Relaxed point defects in Mg4Se3S (R3m)

Each is one defect in a periodic cell, named by the atoms that it adds and removes. Nearby atoms may have rearranged, and its site needn't be the most stable one. Unless it was free, the lattice is the bulk crystal's, which may come from another functional.

As in place of one Mg atom (AsMg27S7Se21, charge -1), loosely relaxed in r2SCAN+rVV10:
56
Lattice="-10.3502 -3.5854 0 -8.2802 7.1708 0 -2.07 -1.1951 -13.5403" pbc="T T T"
Mg -14.473 -1.211 -13.506
Mg -10.355 -1.206 -13.528
Mg -6.179 -1.159 -13.532
Mg -8.272 2.354 -13.52
Mg -10.378 5.958 -13.509
Mg -16.567 2.378 -13.272
S -14.416 3.595 -13.12
S -10.424 -3.566 -12.813
S -16.558 -0.083 -12.819
S -12.403 0.01 -12.806
S -8.281 -0.031 -12.784
S -4.133 0.005 -12.779
S -10.303 3.577 -12.774
As -15.255 3.18 -10.745
Mg -10.314 -3.633 -10.376
Mg -12.358 -0.02 -10.361
Mg -16.56 0.084 -10.386
Mg -4.138 -0.064 -10.303
Mg -8.252 0.047 -10.332
Mg -10.422 3.643 -10.299
Se -12.413 -2.401 -9.483
Se -6.19 1.24 -9.474
Se -14.45 1.066 -9.398
Se -10.336 1.223 -9.447
Se -12.461 4.767 -9.444
Se -8.297 4.767 -9.434
Se -8.458 -2.279 -9.338
Mg -12.364 4.813 -6.958
Mg -12.374 -2.376 -6.931
Mg -10.342 1.22 -6.885
Mg -6.166 1.202 -6.921
Mg -8.257 4.803 -6.888
Mg -8.23 -2.358 -6.809
Mg -14.439 1.25 -6.849
Se -14.445 -1.169 -6.02
Se -10.331 -1.165 -5.973
Se -6.149 -1.17 -5.957
Se -16.533 2.406 -5.964
Se -8.239 2.398 -6.026
Se -10.31 6.01 -5.988
Se -12.382 2.44 -5.944
Mg -8.253 2.372 -3.473
Mg -4.12 2.405 -3.461
Mg -10.349 -1.192 -3.416
Mg -6.183 -1.236 -3.388
Mg -16.543 2.396 -3.391
Mg -12.438 2.428 -3.373
Mg -10.347 5.977 -3.436
Se -8.263 -0.003 -2.554
Se -4.124 0.032 -2.562
Se -10.299 3.578 -2.574
Se -6.201 3.57 -2.553
Se -10.355 -3.585 -2.537
Se -12.41 0.011 -2.536
Se -14.511 3.574 -2.436
Mg -10.266 3.584 -0.002

As in place of one Mg atom (AsMg27S7Se21, charge -3), loosely relaxed in r2SCAN+rVV10:
56
Lattice="-10.3502 -3.5854 0 -8.2802 7.1708 0 -2.07 -1.1951 -13.5403" pbc="T T T"
Mg -14.388 -1.033 -13.534
Mg -10.261 -1.003 -13.534
Mg -6.007 -1.28 -13.442
Mg -12.283 2.668 -13.427
S -10.059 -3.296 -13.013
S -8.115 -0.032 -12.824
S -16.472 0.107 -12.842
S -12.368 0.143 -12.823
S -10.031 3.032 -12.689
S -14.498 3.53 -12.742
S -4.467 0.382 -12.63
As -11.221 5.375 -12.633
Mg -11.353 -4.159 -11.266
Mg -16.659 -0.068 -10.402
Mg -12.452 -0.062 -10.396
Mg -8.363 -0.049 -10.373
Mg -10.614 3.696 -10.428
Mg -4.223 -0.224 -10.328
Mg -14.706 3.578 -10.298
Se -12.491 -2.484 -9.564
Se -8.387 4.769 -9.581
Se -8.49 -2.417 -9.497
Se -14.557 1.117 -9.485
Se -10.443 1.214 -9.45
Se -6.293 1.152 -9.407
Se -12.676 4.664 -9.159
Mg -12.336 -2.417 -7.026
Mg -8.237 -2.349 -7.019
Mg -8.27 4.868 -7.049
Mg -14.44 1.187 -6.941
Mg -10.309 1.212 -6.931
Mg -6.201 1.225 -6.885
Mg -12.463 4.791 -6.679
Se -14.404 -1.218 -6.052
Se -16.506 2.408 -6.097
Se -10.315 -1.175 -6.036
Se -8.26 2.494 -6.04
Se -10.316 5.999 -5.991
Se -6.251 -1.129 -5.887
Se -12.377 2.352 -5.939
Mg -3.995 2.38 -3.474
Mg -16.496 2.47 -3.511
Mg -8.2 2.526 -3.462
Mg -10.214 -1.232 -3.449
Mg -12.282 2.411 -3.391
Mg -10.151 6.085 -3.396
Mg -6.16 -1.122 -3.323
Se -6.045 3.624 -2.655
Se -10.18 -3.541 -2.559
Se -12.295 0.013 -2.573
Se -8.225 0.157 -2.596
Se -14.372 3.606 -2.619
Se -4.022 0.019 -2.521
Se -10.259 3.682 -2.514
Mg -5.911 3.476 -0.068
Mg -14.475 3.669 -0.028

As in place of one Mg atom (AsMg27S7Se21, charge -2, atomic moments summing to 0.5 μB), relaxed in r2SCAN+rVV10:
56
Lattice="-10.3502 -3.5854 0 -8.2802 7.1708 0 -2.07 -1.1951 -13.5403" pbc="T T T"
Mg -14.491 -1.215 -13.454
Mg -10.346 -1.238 -13.492
Mg -2.15 -1.222 -13.507
Mg -8.238 2.416 -13.499
S -14.263 3.427 -13.455
Mg -6.247 -1.291 -13.296
Mg -16.517 2.433 -13.301
S -10.461 -3.608 -12.822
S -12.39 -0.071 -12.76
S -4.166 -0.013 -12.752
S -8.345 0.057 -12.805
S -10.292 3.579 -12.776
S -16.537 -0.015 -12.744
As -15.409 4.09 -11.325
Mg -10.258 -3.583 -10.371
Mg -4.13 -0.1 -10.289
Mg -12.45 0.017 -10.282
Mg -8.251 -0.015 -10.348
Mg -16.45 0.059 -10.283
Mg -10.397 3.631 -10.298
Se -12.41 -2.417 -9.467
Se -10.333 1.223 -9.455
Se -6.18 1.204 -9.466
Se -14.437 1.295 -9.463
Se -8.253 4.782 -9.46
Se -12.464 4.727 -9.442
Se -8.531 -2.21 -9.164
Mg -14.443 1.204 -6.968
Mg -12.381 4.759 -6.952
Mg -12.378 -2.404 -6.918
Mg -10.346 1.192 -6.904
Mg -6.152 1.159 -6.92
Mg -8.26 4.803 -6.907
Mg -8.248 -2.374 -6.699
Se -8.229 2.376 -6.067
Se -14.45 -1.193 -6.009
Se -16.528 2.359 -5.96
Se -10.329 5.976 -5.97
Se -10.365 -1.17 -5.907
Se -6.133 -1.191 -5.909
Se -12.398 2.389 -5.949
Mg -8.2 2.325 -3.517
Mg -10.371 -1.198 -3.362
Mg -16.569 2.371 -3.408
Mg -12.439 2.406 -3.375
Mg -4.116 2.376 -3.443
Mg -10.398 5.947 -3.391
Mg -6.151 -1.235 -3.339
Se -10.246 3.506 -2.648
Se -10.381 -3.611 -2.538
Se -12.428 0.007 -2.488
Se -8.261 -0.028 -2.534
Se -4.131 0.042 -2.467
Se -14.537 3.548 -2.469
Se -6.191 3.563 -2.543
Mg -10.139 3.44 -0.053

As in place of one Mg atom (AsMg27S7Se21, atomic moments summing to 0.5 μB), relaxed in r2SCAN+rVV10:
56
Lattice="-10.3502 -3.5854 0 -8.2802 7.1708 0 -2.07 -1.1951 -13.5403" pbc="T T T"
Mg -14.492 -1.216 -13.519
Mg -2.068 -1.195 -13.53
Mg -16.554 2.394 -13.533
Mg -12.42 2.396 -13.531
Mg -8.29 2.395 -13.538
S -10.346 -3.581 -12.826
S -16.56 -0.002 -12.835
S -12.426 0.001 -12.824
S -8.279 0 -12.837
S -4.142 -0.017 -12.804
S -14.487 3.588 -12.807
S -10.354 3.59 -12.811
Mg -10.35 -3.587 -10.388
Mg -4.144 -0.078 -10.352
Mg -16.559 -0.005 -10.4
Mg -12.426 -0.006 -10.385
Mg -8.278 -0.002 -10.397
Mg -10.405 3.619 -10.358
Mg -14.441 3.616 -10.35
Se -12.428 -2.396 -9.511
Se -8.286 -2.389 -9.504
Se -14.493 1.195 -9.506
Se -10.346 1.198 -9.522
Se -6.205 1.193 -9.512
Se -8.275 4.775 -9.514
Se -12.421 4.77 -9.373
Mg -8.376 -2.42 -6.959
Mg -12.445 -2.345 -6.967
Mg -14.505 1.167 -6.962
Mg -10.279 1.183 -6.984
Mg -6.222 1.228 -6.968
Mg -8.203 4.764 -6.971
As -12.422 4.777 -6.222
Se -14.514 -1.207 -6.024
Se -10.4 -1.172 -6.031
Se -6.413 -1.115 -5.972
Se -12.387 2.197 -5.958
Se -16.52 2.393 -6.026
Se -8.273 2.41 -6.03
Se -10.146 6.071 -5.974
Mg -10.36 -1.193 -3.459
Mg -16.563 2.39 -3.453
Mg -8.278 2.389 -3.458
Mg -4.146 2.393 -3.452
Mg -6.228 -1.191 -3.415
Mg -12.414 2.373 -3.389
Mg -10.332 5.984 -3.416
Se -10.331 -3.571 -2.55
Se -8.301 0.011 -2.559
Se -4.14 0.001 -2.575
Se -14.49 3.584 -2.564
Se -10.34 3.589 -2.562
Se -6.214 3.589 -2.569
Se -12.426 -0.023 -2.54
Mg -8.288 0.004 0.001
Mg -4.136 -0.005 -0.002

As in place of one Mg atom (AsMg27S7Se21, charge +3), loosely relaxed in r2SCAN+rVV10:
56
Lattice="-10.3502 -3.5854 0 -8.2802 7.1708 0 -2.07 -1.1951 -13.5403" pbc="T T T"
S -3.912 -0.143 -12.852
S -10.583 -3.723 -12.848
S -16.502 -0.071 -12.759
S -8.29 -0.006 -12.799
S -12.404 0.088 -12.752
S -14.58 3.571 -12.751
S -10.345 3.854 -12.849
Mg -16.511 -0.037 -10.297
Mg -8.285 -0.012 -10.341
Mg -12.44 0.054 -10.287
Mg -14.538 3.564 -10.287
Mg -10.427 -3.637 -10.195
Mg -4.057 -0.063 -10.211
Mg -10.341 3.652 -10.199
Se -8.345 -2.402 -9.507
Se -6.167 1.131 -9.55
Se -10.332 1.231 -9.514
Se -12.423 -2.344 -9.432
Se -14.505 1.205 -9.404
Se -12.447 4.742 -9.429
Se -8.232 4.746 -9.428
Mg -8.282 -2.377 -6.91
Mg -10.358 1.196 -6.911
Mg -6.194 1.178 -6.95
Mg -12.448 -2.363 -6.846
Mg -14.509 1.226 -6.839
Mg -12.402 4.771 -6.844
Mg -8.263 4.752 -6.842
Se -14.522 -1.177 -6.013
Se -10.351 -1.203 -5.991
Se -6.204 -1.197 -6.044
Se -16.594 2.435 -5.953
Se -12.407 2.384 -5.988
Se -8.267 2.352 -6.043
Se -10.316 5.995 -5.979
Mg -6.199 -1.173 -3.508
Mg -10.36 -1.004 -3.478
Mg -12.411 2.399 -3.454
Mg -8.267 2.374 -3.506
Mg -4.166 2.406 -3.482
Mg -10.48 5.891 -3.463
Mg -16.41 2.342 -3.445
Se -4.14 0.029 -2.555
Se -12.453 0.007 -2.532
Se -8.255 -0.003 -2.547
Se -14.46 3.632 -2.527
Se -10.318 3.565 -2.532
Se -6.235 3.59 -2.545
Se -10.346 -3.568 -2.396
Mg -4.283 -0.12 -0.059
As -10.354 -3.585 -0.03
Mg -12.327 0.122 -0.03
Mg -8.327 0.165 -0.047
Mg -14.428 3.437 -0.026
Mg -6.05 3.525 -0.048
Mg -10.509 3.609 -0.029

As in place of one Mg atom (AsMg63S16Se48, charge +1), relaxed in r2SCAN+rVV10:
128
Lattice="-16.5603 0 0 -8.2802 -14.3417 0 -8.2802 4.7806 13.5403" pbc="T T T"
Mg -22.771 -10.758 0.027
Mg -18.63 -10.758 0.049
Mg -14.486 -10.759 0.048
Mg -10.347 -10.759 0.026
Mg -20.692 -7.172 0.025
Mg -16.559 -7.168 0.048
Mg -12.426 -7.173 0.026
Mg -8.28 -7.173 0.019
Mg -18.626 -3.581 0.027
Mg -14.492 -3.581 0.028
Mg -10.355 -3.58 0.017
Mg -6.202 -3.579 0.013
Mg -16.559 0.001 0.025
Mg -12.423 0.002 0.027
Mg -8.278 0.007 0.023
Mg -4.134 0.001 0.026
S -22.77 -13.145 0.748
S -10.348 -13.146 0.748
S -20.701 -9.56 0.749
S -8.279 -9.559 0.746
S -10.353 -5.975 0.738
S -6.206 -5.974 0.734
S -16.559 -2.388 0.749
S -12.419 -2.389 0.748
S -8.279 -2.388 0.736
S -4.138 -2.389 0.746
S -18.629 -13.151 0.752
S -14.487 -13.151 0.752
S -16.558 -9.562 0.755
S -12.416 -9.561 0.752
S -18.63 -5.972 0.751
S -14.487 -5.972 0.752
Mg -22.769 -13.144 3.187
Mg -18.629 -13.14 3.194
Mg -14.487 -13.142 3.194
Mg -10.348 -13.146 3.187
Mg -20.689 -9.568 3.191
Mg -16.557 -9.562 3.203
Mg -12.427 -9.57 3.193
Mg -8.279 -9.574 3.181
Mg -18.618 -5.977 3.193
Mg -14.5 -5.976 3.194
Mg -10.403 -6.005 3.165
Mg -6.159 -6.002 3.161
Mg -16.559 -2.387 3.188
Mg -12.432 -2.381 3.183
Mg -4.126 -2.383 3.182
Mg -8.28 -2.345 3.165
Se -8.281 -4.793 4.001
Se -24.839 -11.952 4.081
Se -20.701 -11.954 4.089
Se -16.558 -11.958 4.092
Se -12.416 -11.956 4.09
Se -22.773 -8.368 4.077
Se -18.631 -8.364 4.09
Se -14.483 -8.363 4.092
Se -10.344 -8.37 4.082
Se -20.699 -4.774 4.082
Se -16.559 -4.773 4.091
Se -12.42 -4.772 4.084
Se -18.627 -1.192 4.083
Se -14.492 -1.191 4.083
Se -10.352 -1.204 4.084
Se -6.206 -1.206 4.083
Mg -24.84 -11.95 6.641
Mg -22.714 -8.383 6.621
Mg -10.402 -8.379 6.626
Mg -20.648 -4.814 6.628
Mg -12.47 -4.808 6.63
Mg -18.625 -1.189 6.642
Mg -14.493 -1.186 6.642
Mg -10.341 -1.142 6.631
Mg -6.211 -1.143 6.63
Mg -20.697 -11.948 6.651
Mg -16.557 -11.941 6.655
Mg -12.419 -11.947 6.653
Mg -18.616 -8.373 6.653
Mg -14.499 -8.37 6.655
Mg -16.56 -4.778 6.654
As -8.277 -4.769 6.654
Se -18.631 -10.76 7.547
Se -14.484 -10.757 7.548
Se -26.901 -10.743 7.542
Se -22.776 -10.746 7.539
Se -16.558 -7.164 7.547
Se -18.634 -3.577 7.545
Se -14.485 -3.574 7.546
Se -20.698 -0.004 7.543
Se -16.56 0.006 7.536
Se -12.417 -0.006 7.542
Se -24.837 -7.175 7.562
Se -20.696 -7.172 7.553
Se -12.421 -7.166 7.555
Se -22.738 -3.577 7.58
Se -10.375 -3.577 7.579
Se -8.276 -0.003 7.554
Mg -26.917 -10.753 10.111
Mg -22.759 -10.754 10.107
Mg -18.622 -10.753 10.113
Mg -14.492 -10.751 10.114
Mg -20.679 -7.18 10.123
Mg -16.558 -7.173 10.113
Mg -12.437 -7.176 10.125
Mg -18.622 -3.588 10.113
Mg -14.496 -3.586 10.115
Mg -20.7 0.011 10.112
Mg -16.559 0.005 10.102
Mg -12.414 0.01 10.111
Mg -8.276 0.02 10.125
Mg -24.836 -7.161 10.194
Mg -26.906 -3.586 10.2
Mg -22.767 -3.585 10.2
Se -28.98 -9.561 11.002
Se -24.837 -9.564 10.99
Se -20.695 -9.565 11
Se -16.558 -9.559 11.001
Se -26.92 -5.983 11.011
Se -22.753 -5.982 11.011
Se -18.624 -5.972 11.001
Se -14.493 -5.971 11.002
Se -24.837 -2.376 11.012
Se -20.69 -2.383 10.996
Se -16.559 -2.383 10.995
Se -12.425 -2.384 10.995
Se -22.765 1.2 11.002
Se -18.627 1.2 10.992
Se -14.488 1.199 10.989
Se -10.349 1.198 11.002

As in place of one Mg atom (AsMg63S16Se48, charge +2, atomic moments summing to 0.7 μB), relaxed in r2SCAN+rVV10:
128
Lattice="-16.5603 0 0 -8.2802 -14.3417 0 -8.2802 4.7806 13.5403" pbc="T T T"
Mg -22.773 -10.761 0.032
Mg -10.349 -10.762 0.032
Mg -20.695 -7.171 0.028
Mg -12.424 -7.171 0.029
Mg -8.281 -7.181 0.021
Mg -18.622 -3.58 0.032
Mg -14.494 -3.578 0.032
Mg -10.362 -3.575 0.019
Mg -6.195 -3.577 0.017
Mg -16.56 0.002 0.029
Mg -12.427 0.006 0.032
Mg -8.279 0.007 0.029
Mg -4.131 0.002 0.032
Mg -18.632 -10.756 0.06
Mg -14.487 -10.757 0.06
Mg -16.559 -7.167 0.06
S -8.282 -9.56 0.747
S -12.42 -2.386 0.747
S -4.136 -2.39 0.747
S -14.489 -13.151 0.753
S -22.771 -13.144 0.751
S -18.628 -13.149 0.753
S -10.35 -13.146 0.751
S -20.704 -9.557 0.752
S -16.559 -9.56 0.76
S -12.417 -9.557 0.753
S -18.633 -5.973 0.753
S -14.485 -5.971 0.753
S -10.34 -5.965 0.761
S -6.22 -5.967 0.759
S -16.559 -2.388 0.752
S -8.277 -2.402 0.759
Mg -22.771 -13.142 3.187
Mg -18.632 -13.124 3.193
Mg -14.485 -13.127 3.193
Mg -10.35 -13.146 3.187
Mg -20.685 -9.573 3.191
Mg -16.559 -9.56 3.208
Mg -12.437 -9.573 3.192
Mg -8.283 -9.589 3.175
Mg -18.61 -5.982 3.193
Mg -14.51 -5.979 3.192
Mg -10.437 -6.021 3.178
Mg -6.125 -6.022 3.177
Mg -16.558 -2.388 3.188
Mg -12.444 -2.37 3.175
Mg -4.111 -2.377 3.175
Mg -8.278 -2.291 3.177
Se -24.842 -11.955 4.085
Se -20.704 -11.953 4.097
Se -16.558 -11.956 4.096
Se -12.414 -11.953 4.098
Se -22.782 -8.375 4.076
Se -18.635 -8.363 4.096
Se -14.486 -8.36 4.096
Se -10.343 -8.372 4.08
Se -20.696 -4.768 4.081
Se -16.561 -4.772 4.099
Se -12.424 -4.761 4.079
Se -8.28 -4.781 4.128
Se -18.624 -1.192 4.085
Se -14.494 -1.188 4.085
Se -10.36 -1.197 4.08
Se -6.193 -1.2 4.079
Mg -24.844 -11.955 6.639
Mg -22.682 -8.401 6.604
Mg -10.452 -8.386 6.608
Mg -20.627 -4.852 6.61
Mg -12.499 -4.832 6.608
Mg -18.621 -1.193 6.64
Mg -14.495 -1.184 6.64
Mg -10.319 -1.097 6.609
Mg -6.218 -1.102 6.608
Mg -20.697 -11.953 6.658
Mg -16.555 -11.928 6.656
Mg -12.419 -11.946 6.659
Mg -18.612 -8.38 6.656
Mg -14.513 -8.371 6.656
Mg -16.564 -4.777 6.66
As -8.278 -4.779 6.665
Se -26.894 -10.729 7.548
Se -22.786 -10.743 7.547
Se -24.843 -7.109 7.533
Se -22.815 -3.616 7.537
Se -18.658 -3.58 7.55
Se -14.473 -3.572 7.55
Se -10.297 -3.612 7.536
Se -20.701 -0.019 7.549
Se -16.56 0.004 7.541
Se -12.405 -0.026 7.548
Se -18.633 -10.763 7.552
Se -14.482 -10.754 7.552
Se -20.7 -7.181 7.565
Se -16.565 -7.161 7.552
Se -12.431 -7.161 7.566
Se -8.268 0.005 7.565
Mg -26.927 -10.752 10.119
Mg -22.752 -10.76 10.118
Mg -18.618 -10.753 10.119
Mg -14.497 -10.747 10.119
Mg -20.669 -7.192 10.139
Mg -16.562 -7.178 10.118
Mg -12.454 -7.182 10.139
Mg -18.622 -3.597 10.12
Mg -14.502 -3.593 10.12
Mg -20.703 0.018 10.12
Mg -16.559 0.003 10.107
Mg -12.407 0.014 10.118
Mg -8.274 0.037 10.139
Mg -24.839 -7.151 10.241
Mg -26.892 -3.593 10.24
Mg -22.783 -3.593 10.24
Se -28.984 -9.561 11.008
Se -24.837 -9.563 10.982
Se -20.694 -9.571 11.008
Se -16.559 -9.559 11.006
Se -26.929 -5.987 11.014
Se -22.748 -5.987 11.013
Se -18.625 -5.975 11.008
Se -14.501 -5.971 11.008
Se -24.837 -2.367 11.013
Se -20.698 -2.386 10.984
Se -16.563 -2.386 10.999
Se -12.42 -2.39 10.982
Se -22.763 1.205 11.008
Se -18.626 1.201 10.998
Se -14.486 1.192 10.996
Se -10.348 1.201 11.008

As in place of one Mg atom (AsMg27S7Se21, charge +3), loosely relaxed in HSE06:
56
Lattice="-10.3502 -3.5854 0 -8.2802 7.1708 0 -2.07 -1.1951 -13.5403" pbc="T T T"
Mg -12.418 -4.77 -13.519
Mg -14.495 -1.202 -13.534
Mg -6.229 -1.175 -13.487
Mg -16.545 2.387 -13.49
Mg -12.409 2.373 -13.482
Mg -8.295 2.412 -13.491
S -10.34 -3.588 -12.833
S -16.552 -0.002 -12.808
S -12.42 -0.021 -12.832
S -8.299 0.015 -12.818
S -4.143 -0.02 -12.768
S -14.458 3.605 -12.765
S -10.381 3.618 -12.745
Mg -10.336 -3.581 -10.42
Mg -16.552 -0.001 -10.396
Mg -12.42 -0.026 -10.417
Mg -8.306 0.015 -10.406
Mg -4.148 0.156 -10.372
Mg -14.606 3.507 -10.365
Mg -10.221 3.532 -10.352
Se -12.393 -2.404 -9.471
Se -8.283 -2.363 -9.482
Se -14.471 1.171 -9.458
Se -10.38 1.188 -9.471
Se -6.24 1.2 -9.46
Se -8.251 4.805 -9.455
Se -12.419 4.789 -9.227
Mg -8.392 -2.477 -6.986
Mg -12.442 -2.273 -6.971
Mg -10.238 1.141 -6.974
Mg -14.661 1.214 -6.957
Mg -6.111 1.305 -6.958
Mg -8.222 4.62 -6.954
As -12.42 4.778 -6.878
Se -6.047 -1.293 -6.075
Se -12.432 2.581 -6.072
Se -10.5 5.873 -6.071
Se -10.351 -1.199 -5.998
Se -14.448 -1.117 -5.968
Se -8.234 2.292 -5.972
Se -16.666 2.397 -5.963
Mg -10.349 -1.203 -3.411
Mg -16.6 2.375 -3.372
Mg -8.238 2.364 -3.385
Mg -4.159 2.438 -3.378
Mg -6.157 -1.228 -3.263
Mg -12.41 2.429 -3.252
Mg -10.395 5.947 -3.257
Se -10.388 -3.586 -2.569
Se -12.407 0.015 -2.587
Se -8.255 -0.037 -2.602
Se -4.138 0.041 -2.534
Se -14.509 3.562 -2.536
Se -10.309 3.564 -2.53
Se -6.223 3.597 -2.513
Mg -8.275 -0.007 -0.01

As in place of one Mg atom (AsMg27S7Se21, charge +2, atomic moments summing to 0.7 μB), relaxed in HSE06:
56
Lattice="-10.3502 -3.5854 0 -8.2802 7.1708 0 -2.07 -1.1951 -13.5403" pbc="T T T"
Mg -12.416 -4.774 -13.505
Mg -14.494 -1.2 -13.507
Mg -10.347 -1.201 -13.517
Mg -6.222 -1.186 -13.482
Mg -16.554 2.385 -13.48
Mg -12.413 2.377 -13.479
Mg -8.287 2.399 -13.486
S -10.343 -3.587 -12.799
S -16.556 -0.004 -12.784
S -12.42 -0.014 -12.799
S -8.29 0.006 -12.792
S -4.141 -0.014 -12.768
S -14.472 3.594 -12.763
S -10.367 3.603 -12.758
Mg -10.341 -3.585 -10.375
Mg -16.556 -0.007 -10.361
Mg -12.422 -0.021 -10.375
Mg -8.294 0.006 -10.37
Mg -4.144 0.091 -10.355
Mg -14.57 3.533 -10.349
Mg -10.267 3.548 -10.348
Se -8.283 -2.374 -9.451
Se -10.369 1.189 -9.454
Se -12.405 -2.404 -9.448
Se -14.479 1.179 -9.441
Se -6.224 1.192 -9.442
Se -12.422 4.779 -9.372
Se -8.264 4.792 -9.441
Mg -8.354 -2.436 -6.931
Mg -12.434 -2.315 -6.927
Mg -14.595 1.206 -6.919
Mg -10.274 1.169 -6.936
Mg -6.148 1.271 -6.92
Mg -8.229 4.685 -6.917
As -12.419 4.781 -6.871
Se -10.358 -1.186 -5.979
Se -6.139 -1.238 -6.002
Se -14.463 -1.148 -5.96
Se -8.251 2.337 -5.965
Se -16.613 2.404 -5.958
Se -12.419 2.479 -6.005
Se -10.401 5.932 -6.003
Mg -10.351 -1.195 -3.399
Mg -16.583 2.38 -3.376
Mg -8.252 2.375 -3.384
Mg -4.151 2.42 -3.379
Mg -6.179 -1.215 -3.295
Mg -12.414 2.417 -3.291
Mg -10.373 5.959 -3.297
Se -8.267 -0.019 -2.56
Se -10.369 -3.581 -2.545
Se -12.413 0.011 -2.549
Se -4.136 0.025 -2.522
Se -14.502 3.572 -2.519
Se -10.323 3.573 -2.519
Se -6.216 3.593 -2.509

As in place of one Mg atom (AsMg27S7Se21, atomic moments summing to 0.5 μB), loosely relaxed in HSE06:
56
Lattice="-10.3502 -3.5854 0 -8.2802 7.1708 0 -2.07 -1.1951 -13.5403" pbc="T T T"
Mg -14.491 -1.213 -13.519
Mg -10.359 -1.19 -13.533
Mg -6.203 -1.202 -13.538
Mg -16.559 2.392 -13.534
Mg -12.42 2.4 -13.526
Mg -10.351 5.974 -13.522
S -10.348 -3.581 -12.824
S -16.561 -0.002 -12.834
S -12.427 0.005 -12.822
S -8.277 -0.002 -12.836
S -4.141 -0.01 -12.806
S -14.493 3.585 -12.813
S -10.346 3.586 -12.814
Mg -10.351 -3.587 -10.386
Mg -4.145 -0.086 -10.355
Mg -16.559 -0.005 -10.398
Mg -12.424 -0.004 -10.384
Mg -8.277 -0.005 -10.396
Mg -14.432 3.62 -10.356
Mg -10.414 3.623 -10.362
Se -12.433 -2.397 -9.51
Se -8.279 -2.394 -9.503
Se -14.492 1.2 -9.505
Se -10.344 1.203 -9.522
Se -6.203 1.191 -9.509
Se -8.28 4.774 -9.513
Se -12.421 4.771 -9.372
Mg -12.446 -2.354 -6.964
Mg -8.366 -2.418 -6.954
Mg -14.499 1.171 -6.959
Mg -10.285 1.19 -6.982
Mg -6.221 1.219 -6.963
Mg -8.214 4.769 -6.968
As -12.421 4.777 -6.261
Se -14.512 -1.207 -6.027
Se -10.401 -1.17 -6.033
Se -6.378 -1.135 -5.973
Se -12.388 2.235 -5.961
Se -16.52 2.39 -6.029
Se -8.274 2.412 -6.032
Se -10.18 6.052 -5.974
Mg -10.359 -1.194 -3.46
Mg -16.563 2.389 -3.456
Mg -8.278 2.391 -3.459
Mg -4.147 2.39 -3.454
Mg -6.232 -1.189 -3.411
Mg -12.414 2.371 -3.388
Mg -10.329 5.986 -3.411
Se -8.303 0.015 -2.553
Se -4.141 -0.001 -2.572
Se -14.491 3.584 -2.565
Se -10.341 3.589 -2.559
Se -6.212 3.588 -2.573
Se -10.328 -3.571 -2.544
Se -12.427 -0.025 -2.541
Mg -6.216 3.587 -0.002

As in place of one Mg atom (AsMg27S7Se21, charge -1), relaxed in HSE06:
56
Lattice="-10.3502 -3.5854 0 -8.2802 7.1708 0 -2.07 -1.1951 -13.5403" pbc="T T T"
Mg -6.197 -1.189 -13.523
Mg -16.584 2.382 -13.521
Mg -12.408 2.4 -13.509
S -10.367 -3.583 -12.81
S -16.559 -0.014 -12.829
S -12.416 0.003 -12.81
S -8.283 -0.003 -12.825
S -4.135 0.026 -12.836
S -14.51 3.578 -12.847
S -10.322 3.587 -12.842
Mg -10.368 -3.596 -10.371
Mg -4.142 -0.105 -10.387
Mg -16.559 -0.021 -10.394
Mg -12.42 -0.002 -10.372
Mg -8.275 -0.014 -10.384
Mg -14.417 3.629 -10.389
Mg -10.427 3.635 -10.391
Se -12.445 -2.395 -9.506
Se -8.282 -2.411 -9.509
Se -14.499 1.203 -9.519
Se -10.335 1.21 -9.527
Se -6.196 1.179 -9.505
Se -12.422 4.769 -9.463
Se -8.279 4.759 -9.514
Mg -14.482 1.179 -6.963
Mg -10.292 1.2 -6.976
Mg -8.225 4.764 -6.959
Mg -12.444 -2.37 -6.949
Mg -8.36 -2.423 -6.946
Mg -6.212 1.183 -6.947
Se -14.513 -1.208 -6.033
Se -10.4 -1.167 -6.042
Se -12.387 2.182 -5.958
Se -16.515 2.377 -6.034
Se -8.264 2.404 -6.032
Se -10.119 6.079 -5.952
Se -6.429 -1.127 -5.946
As -12.413 4.778 -5.91
Mg -6.11 -1.26 -3.452
Mg -10.364 -1.183 -3.458
Mg -8.255 2.329 -3.455
Mg -16.637 2.403 -3.459
Mg -4.096 2.45 -3.456
Mg -12.417 2.558 -3.462
Mg -10.468 5.909 -3.464
Se -10.423 -3.581 -2.571
Se -8.247 -0.05 -2.564
Se -12.398 0.091 -2.577
Se -6.209 3.589 -2.592
Se -4.144 0.074 -2.53
Se -14.561 3.554 -2.523
Se -10.28 3.558 -2.514
Mg -12.411 0.007 -0.029
Mg -8.286 -0.003 -0.015
Mg -0.013 0.001 -0.02
Mg -6.207 3.578 -0.026
